Relaxed point defects in KNa3Ga4Te6 (C2/m)

Each is one defect in a periodic cell, named by the atoms that it adds and removes. Nearby atoms may have rearranged, and its site needn't be the most stable one. Unless it was free, the lattice is the bulk crystal's, which may come from another functional.

One interstitial Te atom (Ga16K4Na12Te25, charge +2), loosely relaxed in r2SCAN+rVV10:
57
Lattice="-6.2702 6.5093 8.7467 -6.2702 -6.5093 8.7467 8.7588 6.5093 8.7409" pbc="T T T"
Na -1.248 2.069 4.402
Te -3.951 2.489 6.147
Te -3.918 -2.45 6.218
Te 0.184 -0.005 6.446
Te -0.111 4.239 6.407
Ga -2.575 4.384 7.367
Ga 1.219 2.212 7.478
Ga 4.999 4.32 7.613
K -2.811 0.065 8.114
K 1.204 6.508 8.821
Ga -2.744 4.506 9.781
Ga 1.12 2.47 9.873
Ga -6.185 -2.259 10.019
Ga -6.177 2.265 10.013
Ga 5.077 4.321 10.016
Te -4.889 0 10.998
Te -1.417 6.501 10.993
Te -4.985 -4.31 11.142
Te -1.459 -0.016 11.104
Te 1.502 -0.006 11.076
Te 2.655 4.176 11.135
Te 6.15 6.51 11.089
Te -1.182 2.936 11.177
Te -4.974 4.301 11.158
Na -7.392 -0.002 13.061
Na 3.58 1.975 13.051
Na -7.531 4.442 13.138
Na 3.736 6.495 13.113
Na -3.785 -2.125 13.198
Na -3.768 2.125 13.206
Na -3.664 6.51 13.198
Na 0.112 4.637 13.36
Na 0.134 8.38 13.364
Na 0.049 -0.003 13.791
Te -9.896 0.001 14.953
Te -6.386 2.268 15.128
Te 1.135 2.387 15.224
Te -2.608 8.821 15.239
Te 1.136 10.637 15.243
Te -2.603 4.205 15.257
Te -2.468 -0.001 15.406
Te 1.478 6.507 15.404
Ga -8.834 2.114 16.123
Ga -5.057 4.282 16.217
Ga 2.605 4.294 16.345
Ga 2.614 8.717 16.336
Ga -1.267 2.184 16.359
K -1.337 6.508 17.587
Ga -9.012 1.992 18.533
Ga -5.151 4.021 18.611
Ga -1.189 2.191 18.763
Te 0.155 8.771 19.841
Te -3.615 2.314 19.867
Te -7.44 3.545 19.933
Te 0.154 4.237 19.865
Na -2.737 4.572 21.761
K -3.759 6.509 26.183

One interstitial Te atom (Ga16K4Na12Te25, charge -2), loosely relaxed in r2SCAN+rVV10:
57
Lattice="-6.2702 6.5093 8.7467 -6.2702 -6.5093 8.7467 8.7588 6.5093 8.7409" pbc="T T T"
Na -1.197 2.072 4.33
Te -3.902 2.369 6.016
Te -3.919 -2.295 6.238
Te -0.12 4.2 6.333
Te 0.259 0.04 6.354
Te 3.661 2.37 6.522
Ga 1.188 2.256 7.575
Ga -2.623 4.4 7.568
Ga 5.029 4.374 7.632
K -2.674 -0.007 8.369
K 1.171 6.354 8.72
Ga -3.297 3.074 9.651
Ga -6.256 -2.131 10.007
Ga 1.095 2.144 10.024
Ga 4.973 4.332 10.044
Ga -6.237 2.293 10.058
Te -1.124 4.098 10.952
Te 6.135 6.548 11.018
Te -4.883 -4.098 11.107
Te -1.207 -2.138 11.089
Te -5.126 0.039 11.053
Te -1.084 1.1 11.111
Te 2.577 4.168 11.147
Te -1.197 7.078 11.124
Te -5.185 4.37 11.283
Na -3.455 2.275 12.897
Na 3.74 2.037 13.028
Na 3.682 6.566 13.02
Na -7.485 0.037 13.101
Na -7.622 4.379 13.118
Na -3.56 6.523 13.053
Na -3.79 -2.018 13.21
Na 0.06 8.804 13.283
Na 0.38 -0.077 13.406
Na 0.143 4.613 13.515
Te -9.893 0.151 15.032
Te -2.314 0.015 15.226
Te -6.347 2.329 15.158
Te -2.605 4.189 15.199
Te 1.185 2.337 15.27
Te 1.48 6.611 15.318
Te 1.236 10.752 15.362
Ga -8.801 2.264 16.186
Ga -1.257 2.188 16.336
Ga -5.048 4.357 16.281
Ga 2.552 4.383 16.32
Ga 2.782 8.75 16.355
K -1.183 6.47 17.411
K -12.334 0.067 17.551
Ga -8.79 2.383 18.616
Ga -5.04 4.397 18.709
Ga -1.313 2.216 18.753
Te -3.778 2.271 19.719
Te -3.688 6.467 19.66
Te 0.004 8.75 19.728
Te 0.074 4.228 19.823
Na -2.584 4.489 21.734

One interstitial Te atom (Ga16K4Na12Te25, charge -4), relaxed in r2SCAN+rVV10:
57
Lattice="-6.2702 6.5093 8.7467 -6.2702 -6.5093 8.7467 8.7588 6.5093 8.7409" pbc="T T T"
Na -1.205 2.285 4.251
Te 0 -0.172 6.1
Te -3.722 -2.285 6.522
Te -3.712 2.258 6.45
Ga 5.307 3.787 7.35
Ga -2.41 4.377 7.422
Ga -0.3 2.246 7.74
Te 2.281 2.61 8.349
K -2.448 0.005 8.783
K 1.395 6.029 8.836
K 8.619 6.424 8.845
Ga 4.576 4.601 9.797
Ga -6.236 -2.137 9.929
Ga -2.408 4.267 9.875
Ga -6.322 2.2 9.965
Ga 1.373 2.371 10.715
Te -4.922 -4.177 11.036
Te -1.103 -2.265 11.006
Te -5.146 0.032 11.035
Te -1.384 6.456 10.987
Te -4.834 4.145 11.067
Te -1.236 2.282 11.265
Te 6.234 6.724 11.252
Te 2.37 4.36 12.007
Na 0.546 8.681 12.916
Na -7.726 0.237 12.991
Na -7.548 4.263 13.071
Na -3.797 6.459 13.092
Na -3.7 -2.187 13.228
Na 3.898 2.087 13.238
Na 3.921 6.645 13.232
Na -0.021 -0.136 13.256
Na -3.729 1.985 13.271
Na -0.282 4.561 13.358
Te -2.014 8.569 14.265
Te -6.516 -1.947 14.719
Te 1.633 10.772 14.949
Te -2.319 -0.111 15.209
Te 1.18 2.284 15.233
Te -2.591 4.17 15.273
Te 1.477 6.541 15.267
Te -10.033 0.077 15.362
Te -6.23 2.18 15.353
Ga -5.081 4.456 16.194
Ga -8.696 2.15 16.33
Ga -1.264 2.053 16.275
Ga 2.568 4.326 16.256
Ga 2.595 8.757 16.278
K -1.461 6.795 17.31
Ga -4.98 4.485 18.625
Ga -8.733 2.185 18.739
Ga -1.141 2.172 18.677
Te -3.664 2.311 19.516
Te 0.009 4.412 19.555
Te 0.007 8.902 19.752
Te -3.879 6.445 20.119
Na -2.278 4.277 21.743

One interstitial Te atom (Ga16K4Na12Te25, charge +1, atomic moments summing to 0.6 μB), relaxed in r2SCAN+rVV10:
57
Lattice="-6.2702 6.5093 8.7467 -6.2702 -6.5093 8.7467 8.7588 6.5093 8.7409" pbc="T T T"
K 0.004 0.003 0.032
Na -1.222 2.044 4.388
Te -3.933 -2.463 6.233
Te -3.947 2.483 6.189
Te -0.112 4.214 6.393
Te 0.097 -0.002 6.534
Ga -2.548 4.365 7.415
Ga 1.201 2.207 7.529
Ga 4.975 4.326 7.605
K -3.016 0.036 8.236
K 1.203 6.506 8.738
Ga -2.659 4.453 9.831
Ga -6.287 -2.239 10.001
Ga -6.278 2.246 10.004
Ga 1.227 2.311 9.953
Ga 5 4.343 10.016
Te -1.435 6.501 11.004
Te -4.93 -4.213 11.143
Te -5.256 0 11.056
Te -1.52 -0.015 11.122
Te 2.592 4.25 11.115
Te 6.126 6.509 11.084
Te -1.101 2.855 11.207
Te -4.929 4.212 11.165
Na 3.649 1.984 12.988
Na -3.699 -2.006 13.119
Na -7.578 -0.001 13.119
Na -3.691 2.008 13.124
Na -7.516 4.463 13.126
Na 3.744 6.507 13.131
Na -3.763 6.509 13.185
Na 0.068 4.642 13.373
Na 0.097 8.39 13.388
Na 0.257 -0.01 13.503
Te -9.957 -0.002 15.096
Te -6.388 2.3 15.119
Te 1.114 2.35 15.205
Te -2.647 4.177 15.221
Te -2.651 8.845 15.201
Te 1.115 10.677 15.239
Te -2.385 0.003 15.308
Te 1.492 6.51 15.363
Ga -8.813 2.134 16.164
Ga -5.072 4.296 16.273
Ga 2.559 4.255 16.324
Ga 2.569 8.76 16.325
Ga -1.282 2.18 16.351
K -1.283 6.507 17.523
Ga -8.919 2.047 18.579
Ga -5.039 4.195 18.697
Ga -1.258 2.17 18.763
Te -4.071 6.509 19.711
Te -3.675 2.243 19.839
Te 0.074 8.827 19.846
Te 0.079 4.183 19.871
Te -7.358 3.631 19.968
Na -2.641 4.527 21.718

One interstitial Te atom (Ga16K4Na12Te25, charge -1, atomic moments summing to 0.6 μB), loosely relaxed in r2SCAN+rVV10:
57
Lattice="-6.2702 6.5093 8.7467 -6.2702 -6.5093 8.7467 8.7588 6.5093 8.7409" pbc="T T T"
Na -1.211 2.028 4.325
Te -3.967 2.295 6.011
Te -3.96 -2.312 6.205
Te 0.37 -0.018 6.225
Te -0.109 4.126 6.384
Ga -2.602 4.167 7.431
Ga 1.277 2.152 7.51
Ga 5.037 4.328 7.622
K -2.576 0.045 8.304
K 1.184 6.386 8.736
K -6.097 6.539 8.958
Ga -3.075 3.418 9.76
Ga 1.242 2.04 9.943
Ga -6.268 -2.128 10.002
Ga -6.288 2.205 10.027
Ga 4.969 4.272 10.031
Te -1.094 4.677 10.944
Te -1.252 -1.901 10.989
Te -5.082 0.029 11.01
Te -1.141 1.584 11.013
Te -4.906 -4.076 11.129
Te 2.567 4.066 11.113
Te 6.062 6.495 11.067
Te -1.082 7.536 11.116
Te -5.146 4.2 11.306
Na -3.339 6.404 12.946
Na 3.558 6.495 12.959
Na -7.481 -0.008 13.119
Na 3.733 1.948 13.091
Na -3.68 2.074 13.108
Na -7.664 4.37 13.128
Na -3.735 -2.043 13.189
Na 0.214 -0.021 13.305
Na 0.141 8.99 13.355
Na 0.154 4.318 13.545
Te -9.87 0.029 15.213
Te -6.393 2.301 15.155
Te -2.587 4.114 15.198
Te 1.383 6.572 15.244
Te -2.548 8.853 15.188
Te -2.319 -0.016 15.256
Te 1.246 2.223 15.374
Te 1.269 10.844 15.414
Ga -8.837 2.283 16.191
Ga -5.038 4.313 16.248
Ga 2.524 4.39 16.315
Ga 2.654 8.712 16.319
Ga -1.231 2.144 16.364
K -1.235 6.438 17.432
Ga -8.884 2.6 18.585
Ga -5.087 4.374 18.674
Ga -1.305 2.209 18.774
Te -3.757 2.319 19.749
Te -3.756 6.429 19.705
Te -0.001 8.706 19.768
Te 0.083 4.208 19.859
Na -2.57 4.512 21.776

One interstitial Te atom (Ga16K4Na12Te25, charge -3, atomic moments summing to 0.6 μB), loosely relaxed in r2SCAN+rVV10:
57
Lattice="-6.2702 6.5093 8.7467 -6.2702 -6.5093 8.7467 8.7588 6.5093 8.7409" pbc="T T T"
K -0.057 0.088 0.126
Na -1.289 2.104 4.168
Te -0.025 -0.201 6.054
Te -3.764 2.294 6.441
Te -3.718 -2.274 6.511
Ga 5.187 4.052 7.325
Ga -2.398 4.378 7.435
Ga -0.359 2.173 7.707
Te 2.21 2.498 8.328
K -2.483 0.008 8.802
K 1.323 5.99 8.787
Ga 4.695 4.306 9.849
Ga -6.241 -2.149 9.95
Ga -2.409 4.29 9.895
Ga -6.253 2.168 9.973
Ga 1.348 2.321 10.704
Te -1.086 -2.245 11.018
Te -4.853 4.181 11.034
Te -1.384 6.49 11.025
Te 6.086 6.562 11.047
Te -4.887 -4.141 11.102
Te -5.133 0.006 11.073
Te -1.228 2.326 11.321
Te 2.556 4.356 11.821
Na -7.685 0.181 13.044
Na -7.546 4.232 13.047
Na 0.585 8.779 12.962
Na -3.698 -2.139 13.24
Na -3.777 2.055 13.232
Na 3.939 2.061 13.235
Na -3.759 6.554 13.152
Na -0.039 -0.14 13.265
Na -0.147 4.582 13.292
Na 3.916 6.659 13.252
Te -1.94 8.697 14.4
Te -6.543 -2.093 14.669
Te -2.354 -0.047 15.222
Te 1.205 2.324 15.151
Te -2.588 4.22 15.19
Te 1.542 10.837 15.177
Te 1.45 6.524 15.266
Te -9.999 0.083 15.362
Te -6.229 2.173 15.36
Ga -1.231 2.15 16.211
Ga -5.071 4.461 16.175
Ga -8.694 2.174 16.338
Ga 2.585 4.33 16.266
Ga 2.573 8.714 16.297
K -1.469 6.721 17.356
Ga -1.18 2.179 18.615
Ga -4.973 4.498 18.611
Ga -8.718 2.211 18.75
Te -3.672 2.319 19.509
Te 0.015 4.333 19.613
Te 0.058 8.798 19.752
Te -3.888 6.433 20.159
Na -2.348 4.323 21.824

K in place of one Ga atom (Ga15K5Na12Te24, charge -2), relaxed in r2SCAN+rVV10:
56
Lattice="-6.2702 6.5093 8.7467 -6.2702 -6.5093 8.7467 8.7588 6.5093 8.7409" pbc="T T T"
Na -1.288 2.122 4.238
Te -3.599 -2.405 6.065
Te -0.118 4.097 6.362
Te 0.163 -0.023 6.468
Te -3.855 2.232 6.479
Ga 1.276 2.154 7.541
Ga -2.524 4.3 7.486
Ga 4.988 4.359 7.571
K -2.607 -0.218 8.748
K 1.188 6.228 8.75
K -6.744 -1.139 9.758
Ga -2.531 4.387 9.899
Ga 1.2 2.171 9.973
Ga 5.024 4.279 9.995
Ga -6.068 2.279 10.072
Te -5.019 4.587 10.825
Te -5.011 -4.026 11.021
Te -1.245 2.312 10.963
Te -1.414 6.531 10.991
Te 6.098 6.492 11.031
Te 2.633 4.075 11.168
Te -4.737 0.537 11.521
Na -3.891 6.814 12.948
Na -0.271 -0.115 13.05
Na 3.853 1.874 13.043
Na -0.07 4.531 13.048
Na -3.851 -2.026 13.053
Na -3.696 2.721 13.117
Na -7.329 4.346 13.07
Na -7.375 0.046 13.189
Na 3.742 6.498 13.153
Na 0.073 8.522 13.241
Te 0.953 2.16 14.658
Te -2.612 8.88 15.114
Te -9.816 0.006 15.176
Te -2.45 -0.002 15.299
Te -6.207 2.24 15.271
Te -2.504 4.317 15.316
Te 1.404 6.437 15.261
Te 1.187 10.708 15.335
Ga 2.734 3.771 16.124
Ga -8.691 2.217 16.257
Ga -1.163 2.16 16.274
Ga -4.97 4.336 16.322
Ga 2.5 8.589 16.375
K 2.37 0.396 17.324
K -1.426 6.643 17.562
Ga -8.942 2.191 18.697
Ga -1.291 2.241 18.742
Ga -5.076 4.256 18.732
Te -3.823 2.098 19.651
Te -4.058 6.467 19.841
Te 0.182 8.773 19.791
Te -7.454 4.097 19.889
Te -0.44 4.24 20.167
Na -2.828 4.206 21.937

K in place of one Ga atom (Ga15K5Na12Te24, charge -1, atomic moments summing to 0.6 μB), relaxed in r2SCAN+rVV10:
56
Lattice="-6.2702 6.5093 8.7467 -6.2702 -6.5093 8.7467 8.7588 6.5093 8.7409" pbc="T T T"
Na -1.258 2.137 4.217
Te -3.651 -2.387 6.207
Te -0.103 4.1 6.364
Te 0.164 -0.007 6.464
Te -3.84 2.218 6.475
Ga -2.495 4.278 7.5
Ga 1.273 2.158 7.554
Ga 4.98 4.35 7.583
K 1.211 6.273 8.713
K -2.54 -0.121 8.804
K -6.612 -1.29 9.725
Ga -2.519 4.369 9.918
Ga 1.206 2.176 9.989
Ga 5.013 4.294 10.008
Ga -6.073 2.234 10.128
Te -5.006 4.544 10.839
Te -5.036 -4.085 10.92
Te -1.223 2.322 11.028
Te -1.386 6.518 10.986
Te 6.115 6.507 11.021
Te -1.21 -2.404 11.123
Te 2.631 4.089 11.189
Te -4.747 0.493 11.55
Na -3.898 6.806 12.913
Na -3.88 -2.099 13.009
Na -0.247 -0.139 13.045
Na 3.912 1.865 13.02
Na -0.109 4.521 13.049
Na -3.724 2.704 13.137
Na -7.362 4.417 13.059
Na 3.759 6.555 13.103
Na -7.377 0.022 13.176
Na 0.018 8.542 13.181
Te 0.971 2.191 14.782
Te -2.622 8.88 15.117
Te -9.812 -0.03 15.166
Te -6.261 2.295 15.22
Te -2.392 0.017 15.269
Te -2.528 4.329 15.333
Te 1.39 6.435 15.252
Te 1.166 10.621 15.317
Ga 2.614 4.006 15.733
Ga -8.692 2.136 16.292
Ga -1.247 2.192 16.345
Ga -4.999 4.351 16.329
Ga 2.557 8.597 16.424
K 2.388 0.266 17.304
K -1.43 6.659 17.601
Ga -8.918 2.16 18.717
Ga -5.085 4.264 18.741
Ga -1.305 2.258 18.801
Te -3.837 2.11 19.679
Te 0.177 8.803 19.824
Te -4.07 6.468 19.872
Te -0.407 4.273 20.152
Na -2.799 4.215 21.939

K in place of one Te atom (Ga16K5Na12Te23, charge +1), relaxed in r2SCAN+rVV10:
56
Lattice="-6.2702 6.5093 8.7467 -6.2702 -6.5093 8.7467 8.7588 6.5093 8.7409" pbc="T T T"
Na -1.305 1.849 4.312
Te -3.806 -2.608 6.405
Te 2.923 2.7 6.358
Te -3.791 2.134 6.451
Te -0.068 -0.058 6.557
Ga 4.721 4.353 7.48
Ga 0.449 2.379 7.623
Ga -1.928 3.671 7.666
K -2.7 -0.189 8.88
Ga 4.789 4.429 9.88
Ga -6.243 -2.184 9.963
Ga 1.048 2.139 9.984
Ga -6.311 2.242 9.964
Ga -2.458 4.061 10.027
Te 6.123 6.497 10.855
Te -4.869 -4.191 11.04
Te -4.931 4.223 11.02
Te 2.409 4.246 11.026
Te -1.465 6.34 11.11
Te -5.366 0.032 11.227
Te -1.231 2.094 11.374
Na -3.286 -1.898 12.647
Na -8.169 0.219 12.612
Na 3.574 2.163 13.025
Na -3.787 2.236 13.122
Na -7.545 4.426 13.1
Na 3.899 6.343 13.114
Na 0.005 8.422 13.086
Na 0.1 -0.131 13.197
Na 0.002 4.344 13.161
Na -3.876 6.599 13.212
K -5.787 -1.088 14.659
Te -6.249 2.356 15.148
Te -2.548 4.339 15.122
Te 1.509 6.415 15.144
Te -2.44 0.123 15.17
Te 1.149 2.265 15.235
Te 0.935 10.528 15.2
Te -9.27 -0.452 15.321
Ga -8.622 1.964 16.293
Ga -1.298 2.279 16.281
Ga 2.568 4.249 16.287
Ga -4.926 4.383 16.291
Ga 2.515 8.6 16.283
K -12.341 -0.078 17.332
K -1.306 6.755 17.309
K -4.915 0.435 17.84
Ga -8.723 2.017 18.707
Ga -1.272 2.215 18.709
Ga -4.828 4.334 18.712
Te -7.26 4.026 19.715
Te -0.029 8.99 19.678
Te -3.854 6.57 19.75
Te 0.16 4.114 19.87
Te -3.513 2.485 20.086
Na -2.498 4.488 22.174

K in place of one Te atom (Ga16K5Na12Te23, charge +3), relaxed in r2SCAN+rVV10:
56
Lattice="-6.2702 6.5093 8.7467 -6.2702 -6.5093 8.7467 8.7588 6.5093 8.7409" pbc="T T T"
Na -1.252 1.635 4.266
Te 3.425 2.492 6.229
Te -3.839 -2.385 6.377
Te -3.864 2.324 6.39
Te 0.122 -0.132 6.526
Ga 4.933 4.363 7.461
Ga 1.488 1.72 7.737
Ga -3.067 4.296 7.821
K -2.649 -0.085 8.761
Ga -6.312 2.194 9.935
Ga 4.843 4.349 9.855
Ga -6.252 -2.199 9.965
Ga 1.098 2.282 10.045
Ga -2.499 4.308 10.158
Te -5.028 4.275 11.007
Te 2.46 4.275 11.025
Te 6.013 6.439 10.966
Te -1.328 6.483 11.011
Te -1.28 2.202 11.097
Te -4.861 -4.111 11.199
Te -5.306 0.025 11.157
Na -3.332 -1.788 12.712
Na -7.954 0.248 12.714
Na 3.675 2.154 13.029
Na 0.089 -0.078 13.131
Na -3.856 2.167 13.079
Na -7.598 4.266 13.064
Na -0.051 4.388 13.118
Na 3.729 6.446 13.091
Na -3.753 6.467 13.101
Na 0.039 8.567 13.171
K -5.947 -1.513 15.044
Te 1.145 2.303 15.117
Te -2.59 4.191 15.087
Te 1.417 6.444 15.148
Te -9.722 -0.048 15.205
Te -2.404 0.056 15.157
Te -6.376 2.165 15.152
Te 1.121 10.703 15.236
Ga -4.947 4.146 16.246
Ga -8.764 2.205 16.35
Ga -1.241 2.221 16.285
Ga 2.522 4.277 16.271
Ga 2.435 8.614 16.257
K 2.472 0.172 17.498
K -1.141 6.306 17.481
K -4.705 0.504 17.808
Ga -1.251 2.206 18.742
Ga -4.917 4.296 18.671
Ga -8.782 2.154 18.764
Te -3.903 6.576 19.615
Te -0.048 8.861 19.615
Te -7.296 4.126 19.765
Te 0.223 4.039 20.01
Te -3.513 2.555 20.087
Na -2.551 4.65 22.005

K in place of one Te atom (Ga16K5Na12Te23, charge -1), relaxed in r2SCAN+rVV10:
56
Lattice="-6.2702 6.5093 8.7467 -6.2702 -6.5093 8.7467 8.7588 6.5093 8.7409" pbc="T T T"
Na -1.268 1.965 4.615
Te -3.914 2.263 6.382
Te -3.847 -2.271 6.514
Te 0.104 -0.158 6.524
Ga 0.921 2.45 7.123
Ga -2.057 4.173 7.208
Ga 4.967 4.28 7.522
K -2.594 0.123 8.831
K -6.17 6.527 8.82
K 1.264 6.685 9.086
Ga 1.133 2.153 9.658
Ga -2.542 4.2 9.719
Ga 4.846 4.452 9.929
Ga -6.289 -2.178 10.025
Ga -6.347 2.24 9.968
Te 6.131 6.507 11.031
Te -4.96 4.182 11.076
Te 2.505 4.157 11.083
Te -1.539 6.449 11.09
Te -4.889 -4.091 11.233
Te -5.342 0.033 11.183
Te -1.158 2.295 11.158
Na -8.155 0.243 12.763
Na -3.079 -2.303 13.015
Na -3.665 2.138 13.009
Na 0.016 0.025 13.061
Na -7.481 4.377 13.137
Na -0.006 4.408 13.119
Na 3.681 2.11 13.176
Na 3.765 6.427 13.163
Na -3.856 6.482 13.181
Na -0.096 8.549 13.161
K -5.734 -1.14 14.485
Te -2.58 4.164 15.136
Te -9.946 0.005 15.197
Te -2.439 0.007 15.215
Te -6.396 2.176 15.201
Te 1.346 6.458 15.23
Te -2.526 8.704 15.245
Te 1.136 10.727 15.221
Te 1.144 2.278 15.251
Ga -8.862 2.123 16.293
Ga -1.283 2.204 16.343
Ga -4.981 4.205 16.267
Ga 2.486 4.318 16.334
Ga 2.49 8.649 16.28
K -1.254 6.398 17.54
Ga -8.796 2.118 18.724
Ga -4.869 4.283 18.686
Ga -1.297 2.156 18.789
Te -7.343 4.179 19.642
Te -3.918 6.521 19.717
Te -0.053 8.937 19.706
Te -3.624 2.351 20.035
Te 0.12 4.086 19.987
Na -2.595 4.527 21.983

K in place of one Te atom (Ga16K5Na12Te23, charge -3), relaxed in r2SCAN+rVV10:
56
Lattice="-6.2702 6.5093 8.7467 -6.2702 -6.5093 8.7467 8.7588 6.5093 8.7409" pbc="T T T"
Na -1.233 1.804 4.635
Te -3.889 2.371 6.386
Te 0.153 -0.121 6.536
Te -3.941 -2.239 6.638
Ga 1.211 2.481 7.058
Ga -2.059 4.347 7.235
Ga 4.892 4.232 7.443
K -2.486 0.193 8.761
K 1.427 6.6 8.883
Ga 1.182 2.214 9.609
Ga -2.616 4.304 9.729
Ga -6.381 2.318 9.922
Ga 4.863 4.584 9.873
Ga -6.396 -2.081 10.174
Te -1.161 -2.291 10.925
Te -5.18 0.173 10.948
Te -1.138 2.396 11.085
Te 2.537 4.192 11.09
Te -5.027 4.253 11.121
Te -1.472 6.515 11.077
Te 6.095 6.566 11.139
Te -4.956 -4.144 11.15
Te -8.372 -2.171 11.939
Na -0.088 0.057 12.984
Na -8.078 0.663 12.982
Na -3.656 2.09 12.956
Na -7.557 4.436 13.115
Na 0.127 8.538 13.085
Na -3.017 -3.048 13.19
Na 3.538 2.137 13.24
Na -0.039 4.455 13.15
Na 3.738 6.503 13.192
Na -3.721 6.307 13.287
K -5.817 -1.296 14.04
Te -2.668 -0.479 14.694
Te 1.091 10.774 15.139
Te -10.069 0.049 15.247
Te -6.449 2.174 15.196
Te 1.061 2.31 15.173
Te -2.606 3.981 15.155
Te 1.366 6.495 15.298
Te -2.293 8.333 15.588
Ga 2.493 8.759 16.249
Ga -8.913 2.139 16.305
Ga -4.963 4.207 16.267
Ga -1.48 1.699 16.398
Ga 2.33 4.254 16.438
K 2.387 0.046 17.541
K -1.067 5.909 17.799
Ga -8.815 2.145 18.719
Ga -4.954 4.229 18.7
Ga -1.013 2.522 18.773
Te -0.125 8.924 19.554
Te -3.972 6.515 19.672
Te -3.603 2.335 19.938
Na -2.615 4.537 21.878

K in place of one Te atom (Ga16K5Na12Te23, charge +2, atomic moments summing to 0.6 μB), relaxed in r2SCAN+rVV10:
56
Lattice="-6.2702 6.5093 8.7467 -6.2702 -6.5093 8.7467 8.7588 6.5093 8.7409" pbc="T T T"
Na -1.309 1.844 4.292
Te -3.806 -2.624 6.404
Te 2.905 2.69 6.387
Te -3.786 2.131 6.468
Te -0.07 -0.045 6.569
Ga 4.719 4.359 7.457
Ga 0.462 2.361 7.651
Ga -1.953 3.673 7.692
K -2.713 -0.211 8.873
Ga 4.793 4.43 9.872
Ga -6.246 -2.188 9.97
Ga -6.314 2.228 9.964
Ga 1.069 2.154 10.037
Ga -2.463 4.093 10.08
Te 6.116 6.494 10.846
Te -4.941 4.223 10.998
Te 2.414 4.259 11.017
Te -4.86 -4.183 11.053
Te -1.455 6.35 11.11
Te -5.365 0.033 11.218
Te -1.236 2.099 11.348
Na -3.286 -1.906 12.646
Na -8.17 0.223 12.61
Na 3.571 2.164 13.019
Na -3.807 2.233 13.112
Na -7.556 4.428 13.102
Na 3.907 6.353 13.12
Na 0.016 8.427 13.086
Na 0.119 -0.138 13.186
Na 0.001 4.353 13.165
Na -3.879 6.591 13.213
K -5.781 -1.084 14.676
Te -2.422 0.127 15.145
Te -6.255 2.365 15.147
Te -2.555 4.321 15.115
Te 1.524 6.409 15.147
Te 1.144 2.269 15.22
Te 0.931 10.525 15.196
Te -9.257 -0.467 15.34
Ga -8.62 1.959 16.289
Ga -1.29 2.275 16.278
Ga 2.571 4.237 16.285
Ga -4.926 4.382 16.285
Ga 2.505 8.602 16.277
K -12.354 -0.066 17.328
K -1.294 6.738 17.302
K -4.905 0.455 17.832
Ga -8.728 2.02 18.712
Ga -1.275 2.215 18.712
Ga -4.838 4.334 18.713
Te -7.262 4.023 19.709
Te -3.848 6.573 19.729
Te -0.029 8.996 19.666
Te 0.154 4.115 19.862
Te -3.513 2.495 20.083
Na -2.489 4.481 22.178

Na in place of one Ga atom (Ga15K4Na13Te24, charge -2), relaxed in r2SCAN+rVV10:
56
Lattice="-6.2702 6.5093 8.7467 -6.2702 -6.5093 8.7467 8.7588 6.5093 8.7409" pbc="T T T"
Na -1.329 2.076 4.315
Te -3.795 -2.381 6.235
Te -0.1 4.135 6.33
Te -3.871 2.291 6.423
Te 0.146 -0.004 6.461
Ga 1.27 2.175 7.511
Ga -2.504 4.31 7.483
Ga 5.011 4.354 7.554
K 1.276 6.335 8.641
K -2.649 -0.129 8.704
Ga 1.196 2.188 9.938
Ga -2.525 4.355 9.904
Ga -6.174 2.189 9.999
Ga 5.002 4.328 9.972
Na -6.311 -2.153 10.381
Te -4.996 4.406 10.884
Te -1.263 6.458 10.934
Te -1.241 2.273 10.982
Te 6.099 6.538 10.992
Te -1.196 -2.34 11.086
Te 2.593 4.144 11.106
Te -4.793 -4.437 11.349
Te -4.972 0.264 11.287
Na -0.045 4.464 13.047
Na -3.748 -2.105 13.111
Na -7.49 0.038 13.081
Na -0.047 -0.016 13.076
Na 3.779 1.978 13.07
Na -3.78 2.32 13.099
Na -7.49 4.41 13.126
Na -3.64 6.424 13.142
Na 3.78 6.528 13.088
Na 0.013 8.636 13.166
Te 1.063 2.31 14.899
Te 1.41 6.563 15.045
Te -9.831 0.002 15.164
Te -2.371 -0.007 15.19
Te -6.327 2.288 15.225
Te -2.58 4.227 15.22
Te -2.556 8.808 15.208
Te 1.195 10.775 15.294
Ga -8.786 2.217 16.296
Ga -1.187 2.157 16.27
Ga -5.02 4.337 16.289
Ga 2.474 8.633 16.307
Ga 2.505 4.277 16.365
K 2.492 0.356 17.412
K -1.117 6.473 17.506
Ga -1.333 2.259 18.72
Ga -5.068 4.313 18.7
Ga -8.847 2.109 18.751
Te -3.835 2.172 19.671
Te -3.935 6.51 19.73
Te 0.115 8.837 19.8
Te -0.303 4.237 20.057
Na -2.728 4.305 21.873

Na in place of one Ga atom (Ga15K4Na13Te24, charge -1, atomic moments summing to 0.5 μB), relaxed in r2SCAN+rVV10:
56
Lattice="-6.2702 6.5093 8.7467 -6.2702 -6.5093 8.7467 8.7588 6.5093 8.7409" pbc="T T T"
Na -1.298 2.111 4.283
Te -3.762 -2.375 6.33
Te -0.097 4.135 6.345
Te -3.854 2.285 6.427
Te 0.161 -0.002 6.463
Ga 1.27 2.177 7.529
Ga -2.482 4.294 7.516
Ga 5.011 4.35 7.562
K 1.294 6.348 8.635
K -2.567 -0.051 8.743
Ga -2.507 4.342 9.943
Ga -6.176 2.208 10.049
Ga 1.209 2.183 9.959
Ga 4.993 4.33 9.984
Na -6.321 -2.125 10.14
Te -4.967 4.398 10.939
Te -1.208 2.285 11.04
Te -1.254 6.457 10.959
Te 6.088 6.533 11.016
Te -1.219 -2.333 11.07
Te 2.6 4.139 11.137
Te -4.996 0.226 11.237
Te -4.844 -4.386 11.26
Na -3.783 -2.089 13.079
Na -0.052 -0.054 13.051
Na -7.48 0.006 13.072
Na 3.817 1.96 13.072
Na -3.794 2.285 13.087
Na -7.442 4.452 13.089
Na -0.069 4.456 13.075
Na -3.676 6.482 13.11
Na 3.757 6.542 13.095
Na -0.025 8.644 13.138
Te 1.067 2.306 15.013
Te -9.836 -0.033 15.169
Te -2.329 0.007 15.167
Te -6.35 2.31 15.196
Te -2.597 4.227 15.213
Te 1.386 6.562 15.153
Te -2.575 8.834 15.182
Te 1.18 10.729 15.251
Ga 2.523 4.3 15.994
Ga -8.756 2.122 16.34
Ga -1.273 2.179 16.327
Ga -5.027 4.335 16.304
Ga 2.526 8.692 16.357
K 2.489 0.219 17.437
K -1.231 6.521 17.534
Ga -5.077 4.298 18.718
Ga -8.842 2.096 18.784
Ga -1.349 2.244 18.771
Te -3.845 2.163 19.709
Te -3.958 6.494 19.768
Te 0.115 8.852 19.818
Te -0.257 4.248 19.989
Na -2.678 4.293 21.844
